Relaxed structures from a DFT study of the hcp Ru(0001) / 7 Si atoms per nm² / hcp Ru(0001) junction

They can include metastable forms and reference structures, such as a clean host or a free molecule. Learned potentials proposed many of the starting structures, and made any amorphous part.

The stack (86 Ru and 4 Si atoms), relaxed in r2SCAN under constraints:
90
Lattice="8.1127 0 0 -4.0563 7.0258 0 0 0 35" pbc="T T F"
Ru 0 1.561 6.5
Ru 2.704 1.561 6.5
Ru 5.408 1.561 6.5
Ru -1.352 3.903 6.5
Ru 1.352 3.903 6.5
Ru 4.056 3.903 6.5
Ru -2.704 6.245 6.5
Ru 0 6.245 6.5
Ru 2.704 6.245 6.5
Ru 0 0 8.631
Ru 2.704 0 8.631
Ru 5.408 0 8.631
Ru -1.352 2.342 8.631
Ru 1.352 2.342 8.631
Ru 4.056 2.342 8.631
Ru -2.704 4.684 8.631
Ru 0 4.684 8.631
Ru 2.704 4.684 8.631
Ru 0.001 1.554 10.735
Ru -1.362 3.908 10.738
Ru 1.358 3.904 10.735
Ru 2.707 1.559 10.79
Ru 5.405 1.558 10.757
Ru 4.053 3.905 10.759
Ru -2.707 6.246 10.759
Ru 0 6.249 10.757
Ru 2.704 6.244 10.768
Ru 2.696 0.004 12.903
Ru -1.35 2.342 12.855
Ru 1.359 2.338 12.88
Ru 4.049 2.346 12.902
Ru 0.001 4.682 12.855
Ru 2.715 4.693 12.897
Ru 5.393 4.693 12.909
Ru 1.362 7.02 12.889
Ru 4.054 7.012 12.895
Ru -0.037 1.556 14.961
Si 2.696 1.563 14.965
Ru 5.435 1.552 14.984
Ru -1.348 3.9 14.95
Ru 1.337 3.935 14.962
Ru 0.02 6.224 14.984
Ru 4.056 3.971 15.087
Ru -2.765 6.208 15.089
Ru 2.739 6.223 15.1
Ru 2.753 0.04 17.116
Ru 5.308 0.058 17.146
Ru 4.045 2.278 17.114
Ru 1.325 2.354 17.124
Ru 6.742 2.35 17.124
Ru -0.018 4.695 17.124
Si -0.039 0.203 17.174
Si -2.542 4.59 17.159
Si 2.508 4.614 17.175
Ru 4.044 5.475 19.067
Ru 1.343 0.785 19.289
Ru 4.038 0.793 19.302
Ru 6.739 0.777 19.3
Ru -0.001 3.125 19.266
Ru 2.699 3.133 19.286
Ru 5.376 3.131 19.273
Ru -1.373 5.49 19.275
Ru 1.347 5.488 19.299
Ru 2.681 0.006 21.413
Ru 5.396 0.008 21.412
Ru 1.335 2.353 21.393
Ru 4.04 2.36 21.412
Ru 6.747 2.355 21.385
Ru -0.017 4.691 21.385
Ru 2.707 4.698 21.38
Ru 5.383 4.699 21.375
Ru 4.045 7.018 21.38
Ru 1.337 0.792 23.51
Ru 4.041 0.792 23.51
Ru 6.745 0.792 23.51
Ru -0.015 3.134 23.51
Ru 2.689 3.134 23.51
Ru 5.393 3.134 23.51
Ru -1.367 5.475 23.51
Ru 1.337 5.475 23.51
Ru 4.041 5.475 23.51
Ru 2.689 0.011 25.641
Ru 5.393 0.011 25.641
Ru 8.097 0.011 25.641
Ru 1.337 2.353 25.641
Ru 4.041 2.353 25.641
Ru 6.745 2.353 25.641
Ru -0.015 4.695 25.641
Ru 2.689 4.695 25.641
Ru 5.393 4.695 25.641

The stack (86 Ru and 4 Si atoms), relaxed in r2SCAN under constraints:
90
Lattice="8.1127 0 0 -4.0563 7.0258 0 0 0 35" pbc="T T F"
Ru 0 1.561 6.5
Ru 2.704 1.561 6.5
Ru 5.408 1.561 6.5
Ru -1.352 3.903 6.5
Ru 1.352 3.903 6.5
Ru 4.056 3.903 6.5
Ru -2.704 6.245 6.5
Ru 0 6.245 6.5
Ru 2.704 6.245 6.5
Ru 0 0 8.631
Ru 2.704 0 8.631
Ru 5.408 0 8.631
Ru -1.352 2.342 8.631
Ru 1.352 2.342 8.631
Ru 4.056 2.342 8.631
Ru -2.704 4.684 8.631
Ru 0 4.684 8.631
Ru 2.704 4.684 8.631
Ru -0.002 1.56 10.748
Ru 5.411 1.56 10.748
Ru -1.352 3.904 10.746
Ru -2.706 6.248 10.747
Ru 0.001 6.248 10.747
Ru 2.704 1.559 10.766
Ru 1.357 3.905 10.752
Ru 4.051 3.905 10.752
Ru 2.704 6.246 10.771
Ru 0.008 0.003 12.879
Ru 2.704 0.007 12.867
Ru 5.4 0.003 12.879
Ru 1.352 2.337 12.88
Ru 4.056 2.337 12.88
Ru -1.352 2.351 12.875
Ru 0.007 4.683 12.872
Ru 2.704 4.684 12.882
Ru 5.402 4.683 12.872
Si 2.704 1.522 14.906
Ru -0.036 1.571 15.049
Ru 5.444 1.571 15.049
Ru -1.352 3.899 14.993
Ru -2.746 6.204 15.017
Ru 0.042 6.204 15.018
Ru 2.704 6.236 15.028
Ru 1.343 3.94 15.052
Ru 4.065 3.94 15.052
Ru 1.413 0.889 17.125
Ru 3.997 0.889 17.125
Si 6.761 0.828 17.198
Ru -0.004 3.17 17.18
Ru 5.413 3.17 17.18
Si 2.705 3.317 17.241
Si -1.352 5.48 17.171
Ru 1.342 5.555 17.183
Ru 4.067 5.555 17.183
Ru 0.005 1.625 19.285
Ru 5.404 1.625 19.285
Ru 2.705 1.657 19.304
Ru -1.352 3.98 19.292
Ru 1.353 3.986 19.309
Ru 4.056 3.986 19.31
Ru -2.685 6.333 19.287
Ru -0.018 6.333 19.287
Ru 2.705 6.336 19.309
Ru 1.354 0.855 21.444
Ru 4.055 0.855 21.444
Ru 6.761 0.861 21.394
Ru -0.002 3.195 21.448
Ru 2.705 3.201 21.399
Ru 5.411 3.195 21.448
Ru -1.352 5.539 21.386
Ru 1.35 5.544 21.444
Ru 4.059 5.544 21.444
Ru 0 1.639 23.545
Ru 2.704 1.639 23.545
Ru 5.409 1.639 23.545
Ru -1.352 3.981 23.545
Ru 1.352 3.981 23.545
Ru 4.057 3.981 23.545
Ru -2.704 6.323 23.545
Ru 0 6.323 23.545
Ru 2.704 6.323 23.545
Ru 1.352 0.858 25.676
Ru 4.057 0.858 25.676
Ru 6.761 0.858 25.676
Ru 0 3.2 25.676
Ru 2.704 3.2 25.676
Ru 5.409 3.2 25.676
Ru -1.352 5.542 25.676
Ru 1.352 5.542 25.676
Ru 4.057 5.542 25.676

The stack (86 Ru and 4 Si atoms), relaxed in r2SCAN under constraints:
90
Lattice="8.1127 0 0 -4.0563 7.0258 0 0 0 35" pbc="T T F"
Ru 0 1.561 6.5
Ru 2.704 1.561 6.5
Ru 5.408 1.561 6.5
Ru -1.352 3.903 6.5
Ru 1.352 3.903 6.5
Ru 4.056 3.903 6.5
Ru -2.704 6.245 6.5
Ru 0 6.245 6.5
Ru 2.704 6.245 6.5
Ru 0 0 8.631
Ru 2.704 0 8.631
Ru 5.408 0 8.631
Ru -1.352 2.342 8.631
Ru 1.352 2.342 8.631
Ru 4.056 2.342 8.631
Ru -2.704 4.684 8.631
Ru 0 4.684 8.631
Ru 2.704 4.684 8.631
Ru 0.008 1.553 10.748
Ru 2.701 1.567 10.737
Ru -1.348 3.895 10.742
Ru 4.049 3.908 10.741
Ru 0 6.245 10.739
Ru 2.703 6.242 10.735
Ru 5.412 1.563 10.784
Ru 1.353 3.894 10.755
Ru -2.706 6.244 10.778
Ru 0.013 0.005 12.879
Ru 2.701 0.005 12.871
Ru 5.417 0.016 12.885
Ru -1.329 2.311 12.908
Ru 1.344 2.324 12.925
Ru 4.077 2.357 12.874
Ru -0.011 4.674 12.869
Ru 2.689 4.703 12.891
Ru 5.407 4.678 12.868
Si -2.661 6.167 14.933
Ru 2.772 1.63 14.975
Si 5.44 1.58 14.979
Ru -1.349 3.903 14.995
Ru 1.319 3.904 14.997
Ru 4.019 3.941 14.998
Ru -0.03 6.223 14.976
Ru 2.701 6.247 15.009
Ru 0.191 1.41 15.247
Ru 2.522 0.025 17.061
Ru 5.213 0.017 17.141
Ru 6.606 2.391 17.121
Ru -0.141 4.784 17.145
Ru 4.009 2.379 17.166
Si 1.324 2.527 17.211
Ru 5.358 4.632 17.182
Ru 2.626 4.728 17.155
Si 3.838 6.939 17.273
Ru 1.246 0.819 19.294
Ru 3.936 0.805 19.297
Ru 6.68 0.816 19.297
Ru -0.086 3.133 19.28
Ru 2.624 3.156 19.309
Ru 5.328 3.152 19.304
Ru -1.457 5.511 19.32
Ru 1.265 5.507 19.288
Ru 3.969 5.489 19.348
Ru 2.602 0.04 21.432
Ru 5.312 0.032 21.416
Ru 8.013 0.043 21.422
Ru 1.254 2.379 21.416
Ru 3.968 2.368 21.437
Ru 6.67 2.374 21.43
Ru -0.092 4.722 21.406
Ru 2.606 4.717 21.438
Ru 5.324 4.713 21.446
Ru 1.257 0.817 23.548
Ru 3.961 0.817 23.548
Ru 6.665 0.817 23.548
Ru -0.095 3.159 23.548
Ru 2.609 3.159 23.548
Ru 5.313 3.159 23.548
Ru -1.447 5.501 23.548
Ru 1.257 5.501 23.548
Ru 3.961 5.501 23.548
Ru 2.609 0.036 25.678
Ru 5.313 0.036 25.678
Ru 8.017 0.036 25.678
Ru 1.257 2.378 25.678
Ru 3.961 2.378 25.678
Ru 6.665 2.378 25.678
Ru -0.095 4.72 25.678
Ru 2.609 4.72 25.678
Ru 5.313 4.72 25.678

The stack (85 Ru and 4 Si atoms), relaxed in r2SCAN under constraints:
89
Lattice="8.1127 0 0 -4.0563 7.0258 0 0 0 35" pbc="T T F"
Ru 0 1.561 6.5
Ru 2.704 1.561 6.5
Ru 5.408 1.561 6.5
Ru -1.352 3.903 6.5
Ru 1.352 3.903 6.5
Ru 4.056 3.903 6.5
Ru -2.704 6.245 6.5
Ru 0 6.245 6.5
Ru 2.704 6.245 6.5
Ru 0 0 8.631
Ru 2.704 0 8.631
Ru 5.408 0 8.631
Ru -1.352 2.342 8.631
Ru 1.352 2.342 8.631
Ru 4.056 2.342 8.631
Ru -2.704 4.684 8.631
Ru 0 4.684 8.631
Ru 2.704 4.684 8.631
Ru 2.715 1.562 10.732
Ru 1.345 3.895 10.703
Ru 4.06 3.901 10.74
Ru -2.711 6.236 10.743
Ru 0.002 6.245 10.725
Ru 2.707 6.25 10.715
Ru -0.021 1.561 10.777
Ru 5.431 1.572 10.767
Ru -1.362 3.88 10.781
Ru 2.713 0.002 12.828
Ru 1.363 2.34 12.83
Ru 0.018 4.682 12.838
Ru 2.67 4.703 12.819
Ru 1.372 7 12.827
Ru 4.033 6.993 12.847
Ru 4.065 2.364 12.866
Ru 5.371 4.662 12.904
Ru 6.758 2.309 13.216
Si 5.262 1.342 14.95
Si 0.238 1.437 14.948
Si 3.785 4.043 14.944
Si -1.296 4.125 14.95
Ru 2.747 1.533 14.964
Ru 1.341 3.879 14.966
Ru -2.657 6.272 14.963
Ru -0.004 6.252 14.963
Ru 6.76 2.312 16.709
Ru 4.072 2.366 17.048
Ru 5.371 4.656 17.014
Ru 2.716 0.001 17.093
Ru 1.361 2.339 17.085
Ru 0.017 4.681 17.083
Ru 2.677 4.706 17.092
Ru 1.38 7.002 17.084
Ru 4.03 6.998 17.066
Ru -0.016 1.555 19.133
Ru 5.432 1.567 19.141
Ru -1.361 3.881 19.127
Ru 2.717 1.561 19.173
Ru 1.353 3.898 19.205
Ru 4.056 3.901 19.168
Ru -2.71 6.237 19.158
Ru 0.01 6.247 19.182
Ru 2.708 6.244 19.198
Ru 0.01 0.002 21.301
Ru 2.706 0 21.293
Ru 5.412 0.006 21.309
Ru -1.348 2.341 21.27
Ru 1.352 2.332 21.302
Ru 4.068 2.339 21.304
Ru -2.696 4.68 21.291
Ru -0.007 4.678 21.3
Ru 2.709 4.682 21.319
Ru 0.004 1.559 23.422
Ru 2.708 1.559 23.422
Ru 5.413 1.559 23.422
Ru -1.348 3.901 23.422
Ru 1.356 3.901 23.422
Ru 4.061 3.901 23.422
Ru -2.7 6.243 23.422
Ru 0.004 6.243 23.422
Ru 2.708 6.243 23.422
Ru -1.348 2.339 25.553
Ru 1.356 2.339 25.553
Ru 4.061 2.339 25.553
Ru -2.7 4.681 25.553
Ru 0.004 4.681 25.553
Ru 2.708 4.681 25.553
Ru -4.052 7.023 25.553
Ru -1.348 7.023 25.553
Ru 1.356 7.023 25.553

One of the parted halves (43 Ru and 2 Si atoms), relaxed in r2SCAN with the first 18 atoms held:
45
Lattice="8.1127 0 0 -4.0563 7.0258 0 0 0 35" pbc="T T F"
Ru 0 1.561 6.5
Ru 2.704 1.561 6.5
Ru 5.408 1.561 6.5
Ru -1.352 3.903 6.5
Ru 1.352 3.903 6.5
Ru 4.056 3.903 6.5
Ru -2.704 6.245 6.5
Ru 0 6.245 6.5
Ru 2.704 6.245 6.5
Ru 0 0 8.631
Ru 2.704 0 8.631
Ru 5.408 0 8.631
Ru -1.352 2.342 8.631
Ru 1.352 2.342 8.631
Ru 4.056 2.342 8.631
Ru -2.704 4.684 8.631
Ru 0 4.684 8.631
Ru 2.704 4.684 8.631
Ru 4.051 3.907 10.732
Ru -0.006 6.248 10.742
Ru -0.006 1.566 10.75
Ru 2.703 1.569 10.765
Ru 5.42 1.556 10.754
Ru -1.341 3.895 10.756
Ru 1.351 3.914 10.761
Ru -2.71 6.243 10.766
Ru 2.696 6.241 10.761
Ru 0.003 0.005 12.886
Ru 2.697 0.005 12.856
Ru -1.337 2.333 12.946
Ru 1.35 2.338 12.886
Ru 4.068 2.365 12.864
Ru -0.001 4.7 12.932
Ru 2.7 4.687 12.918
Ru 5.395 4.664 12.866
Ru 1.336 7.019 12.931
Si 2.783 1.703 14.909
Si -2.79 6.108 14.911
Ru -0.034 1.579 14.997
Ru 5.468 1.572 14.974
Ru -1.333 3.847 14.975
Ru 4.051 3.906 14.986
Ru 1.313 3.968 14.993
Ru 2.624 6.245 14.993
Ru -0.026 6.26 14.975

One of the parted halves (43 Ru and 2 Si atoms), relaxed in r2SCAN with the first 18 atoms held:
45
Lattice="8.1127 0 0 -4.0563 7.0258 0 0 0 35" pbc="T T F"
Ru -0.011 1.566 23.485
Ru 2.693 1.566 23.485
Ru 5.398 1.566 23.485
Ru -1.363 3.908 23.485
Ru 1.341 3.908 23.485
Ru 4.045 3.908 23.485
Ru -2.715 6.25 23.485
Ru -0.011 6.25 23.485
Ru 2.693 6.25 23.485
Ru 2.693 0.005 25.616
Ru 5.398 0.005 25.616
Ru 8.102 0.005 25.616
Ru 1.341 2.347 25.616
Ru 4.045 2.347 25.616
Ru 6.75 2.347 25.616
Ru -0.011 4.689 25.616
Ru 2.693 4.689 25.616
Ru 5.398 4.689 25.616
Ru 5.319 0.006 17.123
Ru 4.007 2.282 17.124
Ru 6.747 2.343 17.129
Ru 1.362 2.404 17.14
Ru 0.05 4.679 17.141
Ru 2.66 4.671 17.119
Ru -1.388 7.016 17.141
Si 8.016 0.144 17.206
Si 5.479 4.544 17.208
Ru 2.693 1.551 19.185
Ru 5.394 1.564 19.198
Ru 1.356 3.917 19.17
Ru 4.044 3.912 19.23
Ru 2.697 6.246 19.23
Ru -0.027 6.257 19.185
Ru -0.024 1.586 19.25
Ru -1.35 3.885 19.253
Ru -2.722 6.245 19.26
Ru 8.096 0.007 21.349
Ru 2.687 0.002 21.374
Ru 5.39 0.009 21.355
Ru 4.045 2.336 21.356
Ru 6.744 2.343 21.384
Ru 1.353 2.355 21.36
Ru 0.001 4.694 21.361
Ru 2.687 4.684 21.365
Ru 5.397 4.681 21.351

One of the parted halves (45 Ru atoms), relaxed in r2SCAN with the first 18 atoms held:
45
Lattice="8.1127 0 0 -4.0563 7.0258 0 0 0 35" pbc="T T F"
Ru 0 1.561 6.5
Ru 2.704 1.561 6.5
Ru 5.408 1.561 6.5
Ru -1.352 3.903 6.5
Ru 1.352 3.903 6.5
Ru 4.056 3.903 6.5
Ru -2.704 6.245 6.5
Ru 0 6.245 6.5
Ru 2.704 6.245 6.5
Ru 0 0 8.631
Ru 2.704 0 8.631
Ru 5.408 0 8.631
Ru -1.352 2.342 8.631
Ru 1.352 2.342 8.631
Ru 4.056 2.342 8.631
Ru -2.704 4.684 8.631
Ru 0 4.684 8.631
Ru 2.704 4.684 8.631
Ru 0 1.558 10.762
Ru 2.704 1.558 10.762
Ru 5.408 1.558 10.761
Ru -1.352 3.9 10.762
Ru 1.352 3.9 10.762
Ru 4.056 3.9 10.762
Ru -2.704 6.242 10.762
Ru 0 6.242 10.762
Ru 2.704 6.242 10.762
Ru 0 0 12.909
Ru 2.704 0 12.909
Ru 5.408 0 12.909
Ru -1.353 2.341 12.909
Ru 1.352 2.341 12.909
Ru 4.056 2.341 12.909
Ru -2.705 4.683 12.909
Ru 0 4.683 12.909
Ru 2.704 4.683 12.909
Ru 0 1.56 14.96
Ru 2.704 1.56 14.96
Ru 5.408 1.56 14.96
Ru -1.352 3.902 14.96
Ru 1.352 3.902 14.961
Ru 4.056 3.902 14.96
Ru -2.705 6.244 14.96
Ru 0 6.244 14.961
Ru 2.704 6.244 14.961

One of the parted halves (41 Ru and 4 Si atoms), relaxed in r2SCAN with the first 18 atoms held:
45
Lattice="8.1127 0 0 -4.0563 7.0258 0 0 0 35" pbc="T T F"
Ru -0.011 1.566 23.485
Ru 2.693 1.566 23.485
Ru 5.398 1.566 23.485
Ru -1.363 3.908 23.485
Ru 1.341 3.908 23.485
Ru 4.045 3.908 23.485
Ru -2.715 6.25 23.485
Ru -0.011 6.25 23.485
Ru 2.693 6.25 23.485
Ru 2.693 0.005 25.616
Ru 5.398 0.005 25.616
Ru 8.102 0.005 25.616
Ru 1.341 2.347 25.616
Ru 4.045 2.347 25.616
Ru 6.75 2.347 25.616
Ru -0.011 4.689 25.616
Ru 2.693 4.689 25.616
Ru 5.398 4.689 25.616
Ru -1.15 2.262 17.106
Ru 4.043 2.348 17.066
Ru -0.014 4.69 17.136
Ru 2.667 4.921 17.106
Ru -1.542 6.892 17.105
Si 5.193 0.079 17.167
Si 1.505 2.495 17.165
Si 5.435 4.478 17.165
Si 8.105 0.008 17.283
Ru 2.687 1.551 19.188
Ru 5.413 1.57 19.19
Ru -1.334 3.864 19.211
Ru 4.035 3.92 19.187
Ru 1.365 3.956 19.213
Ru -0.064 6.247 19.213
Ru -0.012 1.565 19.306
Ru -2.715 6.253 19.306
Ru 2.695 6.25 19.306
Ru 5.372 0.021 21.34
Ru 1.368 2.363 21.34
Ru 5.396 4.659 21.34
Ru 2.686 0.006 21.394
Ru 8.102 0.005 21.389
Ru 4.046 2.347 21.367
Ru 6.752 2.341 21.392
Ru -0.01 4.69 21.389
Ru 2.697 4.695 21.393

One of the parted halves (44 Ru and 1 Si atoms), relaxed in r2SCAN with the first 18 atoms held:
45
Lattice="8.1127 0 0 -4.0563 7.0258 0 0 0 35" pbc="T T F"
Ru 0 1.561 6.5
Ru 2.704 1.561 6.5
Ru 5.408 1.561 6.5
Ru -1.352 3.903 6.5
Ru 1.352 3.903 6.5
Ru 4.056 3.903 6.5
Ru -2.704 6.245 6.5
Ru 0 6.245 6.5
Ru 2.704 6.245 6.5
Ru 0 0 8.631
Ru 2.704 0 8.631
Ru 5.408 0 8.631
Ru -1.352 2.342 8.631
Ru 1.352 2.342 8.631
Ru 4.056 2.342 8.631
Ru -2.704 4.684 8.631
Ru 0 4.684 8.631
Ru 2.704 4.684 8.631
Ru -0.006 1.559 10.751
Ru 2.704 1.561 10.773
Ru 5.414 1.559 10.751
Ru -1.352 3.903 10.777
Ru 1.35 3.91 10.75
Ru 4.058 3.91 10.75
Ru -2.709 6.24 10.752
Ru 0.004 6.24 10.752
Ru 2.704 6.246 10.765
Ru 1.346 2.344 12.867
Ru 4.063 2.344 12.867
Ru 6.76 2.335 12.929
Ru 0.008 4.688 12.928
Ru 2.704 4.685 12.908
Ru 5.401 4.688 12.928
Ru -1.352 7.021 12.87
Ru 1.353 7.025 12.91
Ru 4.056 7.025 12.91
Si 2.704 1.563 14.905
Ru -0.048 1.561 14.974
Ru 5.457 1.562 14.976
Ru -1.352 3.907 14.97
Ru 1.332 3.936 14.974
Ru 4.077 3.937 14.973
Ru -2.72 6.209 14.974
Ru 0.016 6.209 14.974
Ru 2.704 6.241 14.986

One of the parted halves (42 Ru and 3 Si atoms), relaxed in r2SCAN with the first 18 atoms held:
45
Lattice="8.1127 0 0 -4.0563 7.0258 0 0 0 35" pbc="T T F"
Ru -0.011 1.566 23.485
Ru 2.693 1.566 23.485
Ru 5.398 1.566 23.485
Ru -1.363 3.908 23.485
Ru 1.341 3.908 23.485
Ru 4.045 3.908 23.485
Ru -2.715 6.25 23.485
Ru -0.011 6.25 23.485
Ru 2.693 6.25 23.485
Ru 2.693 0.005 25.616
Ru 5.398 0.005 25.616
Ru 8.102 0.005 25.616
Ru 1.341 2.347 25.616
Ru 4.045 2.347 25.616
Ru 6.75 2.347 25.616
Ru -0.011 4.689 25.616
Ru 2.693 4.689 25.616
Ru 5.398 4.689 25.616
Ru 2.713 0.017 17.113
Ru 5.378 0.016 17.112
Ru 4.047 2.325 17.115
Si -0.01 0.273 17.197
Ru -1.354 2.351 17.155
Ru 1.333 2.352 17.155
Si -2.482 4.554 17.195
Si 2.46 4.555 17.195
Ru -0.011 4.681 17.156
Ru 2.697 1.564 19.181
Ru 5.395 1.563 19.181
Ru 4.046 3.931 19.208
Ru -2.735 6.237 19.208
Ru 2.714 6.237 19.208
Ru -0.01 6.254 19.183
Ru -0.01 1.593 19.27
Ru -1.338 3.894 19.27
Ru 1.317 3.894 19.27
Ru 2.693 0.006 21.35
Ru 5.398 0.006 21.35
Ru 8.102 0.002 21.35
Ru 1.354 2.34 21.387
Ru 4.046 2.346 21.351
Ru 6.737 2.34 21.387
Ru -0.011 4.702 21.388
Ru 2.695 4.689 21.351
Ru 5.396 4.689 21.351

One of the parted halves (43 Ru and 2 Si atoms), relaxed in r2SCAN with the first 18 atoms held:
45
Lattice="8.1127 0 0 -4.0563 7.0258 0 0 0 35" pbc="T T F"
Ru 0 1.561 6.5
Ru 2.704 1.561 6.5
Ru 5.408 1.561 6.5
Ru -1.352 3.903 6.5
Ru 1.352 3.903 6.5
Ru 4.056 3.903 6.5
Ru -2.704 6.245 6.5
Ru 0 6.245 6.5
Ru 2.704 6.245 6.5
Ru 0 0 8.631
Ru 2.704 0 8.631
Ru 5.408 0 8.631
Ru -1.352 2.342 8.631
Ru 1.352 2.342 8.631
Ru 4.056 2.342 8.631
Ru -2.704 4.684 8.631
Ru 0 4.684 8.631
Ru 2.704 4.684 8.631
Ru -0.006 1.566 10.75
Ru 4.051 3.907 10.732
Ru -0.006 6.248 10.742
Ru 2.704 1.569 10.765
Ru 5.42 1.556 10.755
Ru -1.34 3.895 10.756
Ru 1.351 3.914 10.76
Ru -2.71 6.243 10.766
Ru 2.696 6.241 10.76
Ru 0.003 0.004 12.886
Ru 2.697 0.005 12.855
Ru -1.337 2.333 12.946
Ru 1.35 2.338 12.886
Ru 4.068 2.365 12.864
Ru -0.001 4.7 12.932
Ru 2.7 4.687 12.918
Ru 5.395 4.664 12.866
Ru 1.337 7.02 12.931
Si 2.784 1.706 14.911
Si -2.791 6.105 14.912
Ru -0.035 1.58 14.997
Ru 5.469 1.573 14.974
Ru -1.332 3.846 14.976
Ru 4.051 3.906 14.987
Ru 1.314 3.968 14.993
Ru 2.624 6.245 14.993
Ru -0.027 6.26 14.975

One of the parted halves (43 Ru and 2 Si atoms), relaxed in r2SCAN with the first 18 atoms held:
45
Lattice="8.1127 0 0 -4.0563 7.0258 0 0 0 35" pbc="T T F"
Ru -0.011 1.566 23.485
Ru 2.693 1.566 23.485
Ru 5.398 1.566 23.485
Ru -1.363 3.908 23.485
Ru 1.341 3.908 23.485
Ru 4.045 3.908 23.485
Ru -2.715 6.25 23.485
Ru -0.011 6.25 23.485
Ru 2.693 6.25 23.485
Ru 2.693 0.005 25.616
Ru 5.398 0.005 25.616
Ru 8.102 0.005 25.616
Ru 1.341 2.347 25.616
Ru 4.045 2.347 25.616
Ru 6.75 2.347 25.616
Ru -0.011 4.689 25.616
Ru 2.693 4.689 25.616
Ru 5.398 4.689 25.616
Ru -0.01 0.046 17.119
Ru 2.732 0.07 17.122
Ru 5.361 0.071 17.122
Ru -1.324 2.3 17.142
Ru 1.304 2.301 17.142
Ru 4.045 2.37 17.142
Ru -0.012 4.697 17.128
Si -2.553 4.692 17.205
Si 2.529 4.692 17.206
Ru -0.01 1.549 19.17
Ru 2.706 1.573 19.184
Ru 5.386 1.573 19.184
Ru -2.719 6.247 19.229
Ru 2.698 6.248 19.229
Ru -0.01 6.256 19.199
Ru -1.338 3.91 19.251
Ru 1.316 3.909 19.252
Ru 4.046 3.914 19.261
Ru 2.701 0.01 21.355
Ru 5.39 0.01 21.355
Ru 8.102 0.013 21.365
Ru 1.34 2.332 21.361
Ru 6.752 2.333 21.36
Ru 4.045 2.353 21.375
Ru -0.011 4.695 21.385
Ru 2.689 4.692 21.35
Ru 5.402 4.692 21.35

One of the parted halves (51 Ru and 3 Si atoms), relaxed in r2SCAN with the first 18 atoms held:
54
Lattice="8.1127 0 0 -4.0563 7.0258 0 0 0 35" pbc="T T F"
Ru 0 1.561 6.5
Ru 2.704 1.561 6.5
Ru 5.408 1.561 6.5
Ru -1.352 3.903 6.5
Ru 1.352 3.903 6.5
Ru 4.056 3.903 6.5
Ru -2.704 6.245 6.5
Ru 0 6.245 6.5
Ru 2.704 6.245 6.5
Ru 0 0 8.631
Ru 2.704 0 8.631
Ru 5.408 0 8.631
Ru -1.352 2.342 8.631
Ru 1.352 2.342 8.631
Ru 4.056 2.342 8.631
Ru -2.704 4.684 8.631
Ru 0 4.684 8.631
Ru 2.704 4.684 8.631
Ru 0.005 1.56 10.734
Ru 5.404 1.561 10.746
Ru -1.357 3.906 10.729
Ru 1.356 3.898 10.734
Ru -0.002 6.249 10.746
Ru 2.706 6.243 10.744
Ru 2.707 1.559 10.798
Ru 4.053 3.899 10.754
Ru -2.702 6.25 10.754
Ru 0.003 0.004 12.886
Ru 2.713 0.005 12.931
Ru 1.357 2.34 12.894
Ru 4.057 2.333 12.928
Ru -1.359 2.359 12.887
Ru -2.701 4.683 12.884
Ru -0.019 4.682 12.888
Ru 2.703 4.681 12.886
Ru 1.361 7.022 12.863
Si 2.72 1.55 14.985
Ru 5.453 1.53 15.045
Ru -0.028 1.563 14.991
Ru 1.334 3.927 14.991
Ru 4.055 3.948 15.02
Ru -2.746 6.22 15.02
Ru 0.05 6.22 15.044
Ru 2.721 6.235 14.979
Ru -1.367 3.911 15.065
Ru 2.761 0.021 17.043
Ru 1.389 2.325 17.028
Ru 4.066 2.28 17.045
Si 0.052 0.119 17.067
Ru -1.362 2.369 17.089
Si 2.628 4.582 17.069
Ru -2.696 4.677 17.117
Ru -0.032 4.68 17.089
Ru 1.393 7.002 17.094

One of the parted halves (35 Ru and 1 Si atoms), relaxed in r2SCAN with the first 18 atoms held:
36
Lattice="8.1127 0 0 -4.0563 7.0258 0 0 0 35" pbc="T T F"
Ru -0.011 1.566 23.485
Ru 2.693 1.566 23.485
Ru 5.398 1.566 23.485
Ru -1.363 3.908 23.485
Ru 1.341 3.908 23.485
Ru 4.045 3.908 23.485
Ru -2.715 6.25 23.485
Ru -0.011 6.25 23.485
Ru 2.693 6.25 23.485
Ru 2.693 0.005 25.616
Ru 5.398 0.005 25.616
Ru 8.102 0.005 25.616
Ru 1.341 2.347 25.616
Ru 4.045 2.347 25.616
Ru 6.75 2.347 25.616
Ru -0.011 4.689 25.616
Ru 2.693 4.689 25.616
Ru 5.398 4.689 25.616
Ru 2.673 1.534 19.286
Ru 5.42 1.533 19.287
Ru -0.01 1.567 19.28
Ru -1.326 3.909 19.287
Ru 1.306 3.909 19.287
Si 4.046 3.907 19.316
Ru -2.696 6.286 19.287
Ru -0.01 6.25 19.298
Ru 2.676 6.286 19.288
Ru 2.69 0.01 21.341
Ru 5.402 0.009 21.341
Ru -0.01 4.686 21.34
Ru 8.102 0.007 21.355
Ru 1.344 2.35 21.353
Ru 4.046 2.353 21.384
Ru 6.748 2.35 21.353
Ru 2.697 4.689 21.387
Ru 5.395 4.689 21.387
